Relaxed structures from a DFT study of SiHBr2 adsorbed on Mo(110)

They can include metastable forms and reference structures, such as a clean host or a free molecule. Learned potentials proposed many of the starting structures, and made any amorphous part.

A slab (Br2HMo64Si), relaxed in rev-vdW-DF2 with the first 32 atoms held:
68
Lattice="10.9074 0 0 -3.6358 10.2836 0 0 0 22.5" pbc="T T F"
Mo 0 0 6
Mo 2.727 0 6
Mo 5.454 0 6
Mo 8.181 0 6
Mo -0.909 2.571 6
Mo 1.818 2.571 6
Mo 4.545 2.571 6
Mo 7.272 2.571 6
Mo -1.818 5.142 6
Mo 0.909 5.142 6
Mo 3.636 5.142 6
Mo 6.363 5.142 6
Mo -2.727 7.713 6
Mo 0 7.713 6
Mo 2.727 7.713 6
Mo 5.454 7.713 6
Mo 0.909 1.285 8.226
Mo 3.636 1.285 8.226
Mo 6.363 1.285 8.226
Mo 9.089 1.285 8.226
Mo 0 3.856 8.226
Mo 2.727 3.856 8.226
Mo 5.454 3.856 8.226
Mo 8.181 3.856 8.226
Mo -0.909 6.427 8.226
Mo 1.818 6.427 8.226
Mo 4.545 6.427 8.226
Mo 7.272 6.427 8.226
Mo -1.818 8.998 8.226
Mo 0.909 8.998 8.226
Mo 3.636 8.998 8.226
Mo 6.363 8.998 8.226
Mo 2.761 0.027 10.418
Mo 4.532 2.567 10.441
Mo 3.631 5.134 10.447
Mo 6.355 5.117 10.444
Mo -2.727 7.72 10.438
Mo 0.001 0.009 10.457
Mo 5.46 0.012 10.456
Mo 1.815 2.578 10.455
Mo 7.271 2.566 10.479
Mo 9.995 2.576 10.453
Mo 9.063 5.148 10.486
Mo 0.887 5.152 10.479
Mo -0.001 7.712 10.493
Mo 2.719 7.717 10.47
Mo 5.463 7.7 10.473
Mo 4.556 10.274 10.463
Mo 0.884 1.302 12.595
Mo 3.641 1.263 12.59
Mo 6.362 1.27 12.581
Mo 9.097 1.257 12.614
Mo 8.271 3.771 12.648
Mo -0.012 3.858 12.597
Mo 2.74 3.854 12.606
Mo 5.405 3.883 12.599
Mo 1.892 6.361 12.634
Mo 4.47 6.473 12.602
Mo 3.663 8.995 12.598
Mo -1.816 9.096 12.569
Mo 7.232 6.358 12.692
Mo -0.969 6.497 12.717
Mo 0.856 9.025 12.659
Mo 6.352 8.98 12.68
Si 8.087 7.892 14.432
Br 6.859 4.606 14.707
Br 0.759 7.308 14.755
H 8.15 7.765 15.929

A slab (Br2HMo64Si), relaxed in rev-vdW-DF2 with the first 32 atoms held:
68
Lattice="10.9074 0 0 -3.6358 10.2836 0 0 0 22.5" pbc="T T F"
Mo 0 0 6
Mo 2.727 0 6
Mo 5.454 0 6
Mo 8.181 0 6
Mo -0.909 2.571 6
Mo 1.818 2.571 6
Mo 4.545 2.571 6
Mo 7.272 2.571 6
Mo -1.818 5.142 6
Mo 0.909 5.142 6
Mo 3.636 5.142 6
Mo 6.363 5.142 6
Mo -2.727 7.713 6
Mo 0 7.713 6
Mo 2.727 7.713 6
Mo 5.454 7.713 6
Mo 0.909 1.285 8.226
Mo 3.636 1.285 8.226
Mo 6.363 1.285 8.226
Mo 9.089 1.285 8.226
Mo 0 3.856 8.226
Mo 2.727 3.856 8.226
Mo 5.454 3.856 8.226
Mo 8.181 3.856 8.226
Mo -0.909 6.427 8.226
Mo 1.818 6.427 8.226
Mo 4.545 6.427 8.226
Mo 7.272 6.427 8.226
Mo -1.818 8.998 8.226
Mo 0.909 8.998 8.226
Mo 3.636 8.998 8.226
Mo 6.363 8.998 8.226
Mo 3.648 5.121 10.448
Mo 0.933 5.168 10.424
Mo 4.53 10.251 10.428
Mo 0.012 0.009 10.455
Mo 2.701 0.005 10.46
Mo 5.44 0.004 10.468
Mo 1.819 2.571 10.472
Mo 4.544 2.569 10.473
Mo 7.261 2.57 10.478
Mo 9.993 2.567 10.452
Mo -1.816 5.146 10.466
Mo 6.373 5.148 10.453
Mo -2.729 7.719 10.463
Mo -0.002 7.722 10.461
Mo 2.735 7.71 10.47
Mo 5.457 7.707 10.477
Mo 6.429 1.224 12.639
Mo 9.058 1.242 12.582
Mo 3.574 1.321 12.625
Mo 0.045 3.919 12.594
Mo 2.682 3.888 12.616
Mo 5.432 3.898 12.635
Mo 1.802 6.432 12.577
Mo 4.589 6.378 12.632
Mo 7.347 6.369 12.61
Mo -0.927 6.451 12.613
Mo -1.855 9.01 12.606
Mo 0.911 8.968 12.599
Mo 3.543 9.047 12.637
Mo 6.404 8.954 12.626
Mo 0.903 1.307 12.694
Mo 8.22 3.862 12.676
Si 9.991 2.58 14.426
Br 5.105 2.205 14.704
Br 4.876 8.09 14.703
H 9.979 2.594 15.929

A slab (Br2HMo64Si), relaxed in rev-vdW-DF2 with the first 32 atoms held:
68
Lattice="10.9074 0 0 -3.6358 10.2836 0 0 0 22.5" pbc="T T F"
Mo 0 0 6
Mo 2.727 0 6
Mo 5.454 0 6
Mo 8.181 0 6
Mo -0.909 2.571 6
Mo 1.818 2.571 6
Mo 4.545 2.571 6
Mo 7.272 2.571 6
Mo -1.818 5.142 6
Mo 0.909 5.142 6
Mo 3.636 5.142 6
Mo 6.363 5.142 6
Mo -2.727 7.713 6
Mo 0 7.713 6
Mo 2.727 7.713 6
Mo 5.454 7.713 6
Mo 0.909 1.285 8.226
Mo 3.636 1.285 8.226
Mo 6.363 1.285 8.226
Mo 9.089 1.285 8.226
Mo 0 3.856 8.226
Mo 2.727 3.856 8.226
Mo 5.454 3.856 8.226
Mo 8.181 3.856 8.226
Mo -0.909 6.427 8.226
Mo 1.818 6.427 8.226
Mo 4.545 6.427 8.226
Mo 7.272 6.427 8.226
Mo -1.818 8.998 8.226
Mo 0.909 8.998 8.226
Mo 3.636 8.998 8.226
Mo 6.363 8.998 8.226
Mo 0.014 0.013 10.425
Mo 7.288 2.588 10.446
Mo 3.635 5.12 10.43
Mo -1.825 5.163 10.442
Mo -0.017 7.684 10.415
Mo 1.809 10.278 10.443
Mo 8.173 0.006 10.501
Mo -0.906 2.576 10.478
Mo 1.833 2.561 10.463
Mo 4.559 2.564 10.482
Mo 0.912 5.135 10.468
Mo 6.358 5.153 10.466
Mo 2.736 7.705 10.482
Mo 5.441 7.727 10.479
Mo 8.165 7.723 10.47
Mo -0.913 10.277 10.463
Mo 9.215 1.233 12.629
Mo 0.951 1.282 12.608
Mo 2.742 3.844 12.616
Mo 0.021 3.863 12.575
Mo 5.375 3.932 12.607
Mo 8.137 3.893 12.618
Mo -0.908 6.436 12.589
Mo 1.825 6.407 12.589
Mo 4.545 6.429 12.637
Mo 7.343 6.355 12.623
Mo 0.858 8.926 12.58
Mo -1.847 9.01 12.6
Mo 6.361 9.015 12.637
Mo 3.66 1.291 12.686
Mo 6.41 1.363 12.695
Mo 3.527 9.055 12.714
Si 1.65 10.28 14.44
Br 7.961 2.268 14.706
Br 4.988 8.051 14.724
H 5.432 0.037 15.936

A slab (Br2HMo64Si), relaxed in rev-vdW-DF2 with the first 32 atoms held:
68
Lattice="10.9074 0 0 -3.6358 10.2836 0 0 0 22.5" pbc="T T F"
Mo 0 0 6
Mo 2.727 0 6
Mo 5.454 0 6
Mo 8.181 0 6
Mo -0.909 2.571 6
Mo 1.818 2.571 6
Mo 4.545 2.571 6
Mo 7.272 2.571 6
Mo -1.818 5.142 6
Mo 0.909 5.142 6
Mo 3.636 5.142 6
Mo 6.363 5.142 6
Mo -2.727 7.713 6
Mo 0 7.713 6
Mo 2.727 7.713 6
Mo 5.454 7.713 6
Mo 0.909 1.285 8.226
Mo 3.636 1.285 8.226
Mo 6.363 1.285 8.226
Mo 9.089 1.285 8.226
Mo 0 3.856 8.226
Mo 2.727 3.856 8.226
Mo 5.454 3.856 8.226
Mo 8.181 3.856 8.226
Mo -0.909 6.427 8.226
Mo 1.818 6.427 8.226
Mo 4.545 6.427 8.226
Mo 7.272 6.427 8.226
Mo -1.818 8.998 8.226
Mo 0.909 8.998 8.226
Mo 3.636 8.998 8.226
Mo 6.363 8.998 8.226
Mo 0.005 0 10.466
Mo 5.451 0.015 10.47
Mo -0.906 2.569 10.458
Mo 1.819 2.566 10.466
Mo 4.548 2.587 10.46
Mo 7.277 2.567 10.468
Mo -1.813 5.139 10.468
Mo 0.912 5.14 10.455
Mo 3.63 5.147 10.454
Mo 6.363 5.142 10.475
Mo -0.014 7.71 10.47
Mo 2.721 7.717 10.46
Mo 5.447 7.717 10.454
Mo 8.167 7.704 10.46
Mo -0.895 10.274 10.475
Mo 4.547 10.281 10.455
Mo 0.883 1.304 12.598
Mo 6.406 1.286 12.59
Mo 9.107 1.288 12.611
Mo 3.647 1.383 12.648
Mo 0.003 3.839 12.612
Mo 2.702 3.908 12.604
Mo 5.465 3.864 12.581
Mo 8.188 3.852 12.607
Mo -0.895 6.387 12.59
Mo 1.837 6.387 12.623
Mo 4.545 6.427 12.596
Mo 7.268 6.414 12.581
Mo -1.907 8.955 12.648
Mo 3.681 8.993 12.623
Mo 6.306 9.005 12.604
Mo 1.025 8.916 12.656
Si -0.361 9.895 14.414
H 0.988 8.944 14.589
Br 3.83 1.524 15.6
Br -1.975 8.74 15.608
